Relaxed structures from a DFT study of Co on Si's site in SiGe (F-43m)

They can include metastable forms and reference structures, such as a clean host or a free molecule. Learned potentials proposed many of the starting structures, and made any amorphous part.

A periodic cell (CoGe108Si107, charge -1, net moment 2 μB), relaxed in HSE06:
216
Lattice="-0.0001 0 -16.6403 16.6402 0 0.0001 0 -16.6402 0" pbc="T T T"
Ge 2.781 -13.853 -16.631
Ge 8.319 -13.872 -16.639
Ge 5.552 -11.087 -16.638
Ge 5.528 -0.009 -16.632
Si 6.927 -15.261 -15.257
Si 12.49 -15.258 -15.261
Si 9.71 -12.486 -15.254
Si 15.257 -12.481 -15.256
Si 1.388 -9.704 -15.253
Si 6.941 -9.705 -15.251
Si 12.482 -9.707 -15.256
Si 9.713 -6.929 -15.254
Si 15.262 -6.926 -15.262
Si 1.424 -4.174 -15.251
Si 6.931 -4.162 -15.251
Si 12.497 -4.15 -15.265
Si 9.708 -1.387 -15.256
Si 15.308 -1.378 -15.302
Si 1.392 -15.234 -15.242
Si 4.166 -12.47 -15.249
Si 4.165 -6.938 -15.248
Si 4.159 -1.426 -15.249
Ge 0.007 -13.853 -13.856
Ge 5.547 -13.869 -13.866
Ge 11.1 -13.873 -13.87
Ge 2.776 -11.087 -13.862
Ge 8.324 -11.098 -13.866
Ge 13.869 -11.094 -13.87
Ge 0.001 -8.317 -13.868
Ge 5.551 -8.323 -13.863
Ge 11.097 -8.319 -13.868
Ge 2.774 -5.565 -13.852
Ge 8.323 -5.545 -13.868
Ge 13.873 -5.543 -13.873
Ge 0.019 -2.778 -13.888
Ge 5.559 -2.77 -13.853
Ge 11.101 -2.774 -13.874
Ge 2.783 -0.006 -13.878
Ge 8.32 -0.002 -13.868
Ge 13.894 -0.009 -13.892
Si 4.159 -15.259 -12.483
Si 9.709 -15.256 -12.483
Si 15.26 -15.257 -12.488
Si 1.391 -12.472 -12.472
Si 6.935 -12.484 -12.479
Si 12.483 -12.483 -12.483
Si 4.164 -9.705 -12.474
Si 9.709 -9.707 -12.481
Si 15.255 -9.707 -12.483
Si 1.39 -6.944 -12.47
Si 6.936 -6.931 -12.478
Si 12.484 -6.931 -12.485
Si 4.164 -4.164 -12.48
Si 9.712 -4.158 -12.483
Si 15.263 -4.152 -12.492
Si 1.391 -1.387 -12.489
Si 6.943 -1.39 -12.47
Si 12.493 -1.386 -12.493
Ge 2.776 -13.87 -11.093
Ge 8.322 -13.87 -11.093
Ge 13.868 -13.872 -11.099
Ge 0 -11.091 -11.092
Ge 5.548 -11.098 -11.09
Ge 11.095 -11.096 -11.095
Ge 2.775 -8.324 -11.084
Ge 8.321 -8.321 -11.093
Ge 13.868 -8.32 -11.097
Ge 0.002 -5.544 -11.098
Ge 5.548 -5.546 -11.089
Ge 11.095 -5.547 -11.096
Ge 2.774 -2.774 -11.097
Ge 8.326 -2.775 -11.089
Ge 13.871 -2.774 -11.099
Ge 0.004 -0.004 -11.097
Ge 5.548 -0.001 -11.092
Ge 11.099 -0.003 -11.1
Si 1.387 -15.256 -9.707
Si 6.933 -15.256 -9.704
Si 12.481 -15.256 -9.71
Si 4.16 -12.484 -9.703
Si 9.707 -12.482 -9.707
Si 15.253 -12.484 -9.711
Si 1.387 -9.71 -9.707
Si 6.933 -9.707 -9.704
Si 12.481 -9.707 -9.709
Si 4.16 -6.931 -9.701
Si 9.707 -6.933 -9.707
Si 15.253 -6.931 -9.712
Si 1.387 -4.158 -9.707
Si 6.934 -4.159 -9.702
Si 12.48 -4.159 -9.711
Si 4.159 -1.387 -9.706
Si 9.707 -1.387 -9.707
Si 15.255 -1.387 -9.708
Ge 5.545 -13.872 -8.314
Ge 11.092 -13.87 -8.321
Ge 16.638 -13.87 -8.321
Ge 2.774 -11.091 -8.322
Ge 8.319 -11.096 -8.319
Ge 13.865 -11.098 -8.323
Ge 5.546 -8.32 -8.316
Ge 11.093 -8.321 -8.321
Ge 16.638 -8.324 -8.33
Ge 2.772 -5.544 -8.316
Ge 8.318 -5.547 -8.317
Ge 13.866 -5.546 -8.324
Ge -0.001 -2.774 -8.317
Ge 5.542 -2.774 -8.314
Ge 11.087 -2.775 -8.325
Ge 2.769 -0.004 -8.316
Ge 8.315 -0.003 -8.314
Ge 13.865 -0.001 -8.321
Si 4.153 -15.257 -6.926
Si 9.705 -15.256 -6.93
Si 15.255 -15.259 -6.931
Si 1.382 -12.472 -6.942
Si 6.931 -12.483 -6.93
Si 12.479 -12.484 -6.934
Si 4.158 -9.707 -6.93
Si 9.704 -9.707 -6.933
Si 15.25 -9.705 -6.94
Si 1.383 -6.944 -6.944
Si 6.929 -6.931 -6.929
Si 12.477 -6.931 -6.935
Si 4.151 -4.152 -6.922
Si 9.702 -4.158 -6.931
Si 15.25 -4.164 -6.934
Si 1.383 -1.387 -6.924
Si 6.92 -1.386 -6.92
Si 12.47 -1.39 -6.943
Ge 2.766 -13.853 -5.557
Ge 16.637 -11.087 -5.551
Ge 13.862 -8.322 -5.55
Ge 0 -5.565 -5.562
Ge 13.854 -2.77 -5.561
Ge 8.313 -13.873 -5.543
Ge 13.866 -13.868 -5.547
Ge 5.545 -11.095 -5.544
Ge 11.089 -11.098 -5.548
Ge 2.773 -8.317 -5.545
Ge 8.317 -8.319 -5.545
Ge 5.541 -5.543 -5.541
Ge 11.09 -5.545 -5.546
Ge 2.754 -2.779 -5.526
Ge 8.313 -2.774 -5.54
Ge 5.519 -0.009 -5.521
Ge 11.094 -0.002 -5.546
Ge 16.63 -0.006 -5.536
Si 6.923 -15.258 -4.152
Si 12.487 -15.261 -4.156
Si 1.38 -15.234 -4.171
Si 4.157 -12.482 -4.157
Si 9.704 -12.486 -4.159
Si 15.248 -12.47 -4.165
Si 1.385 -9.704 -4.161
Si 6.931 -9.707 -4.158
Si 12.473 -9.705 -4.163
Si 4.152 -6.926 -4.151
Si 9.701 -6.929 -4.159
Si 15.249 -6.937 -4.165
Si 1.349 -4.175 -4.163
Si 12.483 -4.162 -4.163
Si 9.706 -1.387 -4.157
Si 15.254 -1.426 -4.164
Si 6.917 -4.151 -4.149
Si 4.106 -1.379 -4.111
Ge 5.549 -13.859 -2.765
Ge 11.095 -13.872 -2.775
Ge 16.632 -13.853 -2.782
Ge 2.772 -11.09 -2.772
Ge 8.321 -11.093 -2.773
Ge 13.861 -11.087 -2.776
Ge 0 -8.317 -2.774
Ge 5.546 -8.317 -2.773
Ge 11.085 -8.322 -2.775
Ge 13.861 -5.558 -2.772
Ge 2.768 -5.531 -2.769
Ge 8.314 -5.542 -2.771
Ge 0.024 -2.757 -2.772
Ge 5.518 -2.776 -2.753
Ge 11.098 -2.773 -2.773
Ge 8.315 -0.005 -2.769
Ge 13.886 -0.009 -2.782
Ge 2.715 -16.586 -2.735
Si 9.707 -15.257 -1.387
Si 4.156 -15.244 -1.383
Si 15.258 -15.244 -1.389
Si 1.387 -12.479 -1.387
Si 6.938 -12.476 -1.383
Si 12.475 -12.475 -1.39
Si 4.161 -9.704 -1.385
Si 9.707 -9.71 -1.387
Si 15.253 -9.704 -1.388
Si 1.387 -6.928 -1.387
Si 6.94 -6.94 -1.382
Si 12.474 -6.94 -1.391
Si 9.707 -4.157 -1.387
Si 15.267 -4.163 -1.427
Co 1.387 -1.409 -1.386
Si 6.921 -1.387 -1.383
Si 12.493 -1.387 -1.391
Si 4.147 -4.164 -1.346
Ge 0.059 -16.586 -0.039
Ge 13.864 -13.859 -0.008
Ge 0.001 -11.09 -0.001
Ge 11.093 -11.093 0
Ge 2.774 -8.317 0
Ge 8.329 -8.322 0.001
Ge 13.868 -8.317 -0.001
Ge 5.553 -5.558 -0.001
Ge 0.006 -5.531 -0.004
Ge 11.1 -5.542 -0.002
Ge 2.75 -2.757 -0.002
Ge 8.315 -2.773 0
Ge 13.896 -2.776 -0.02
Ge 11.099 -0.005 -0.005
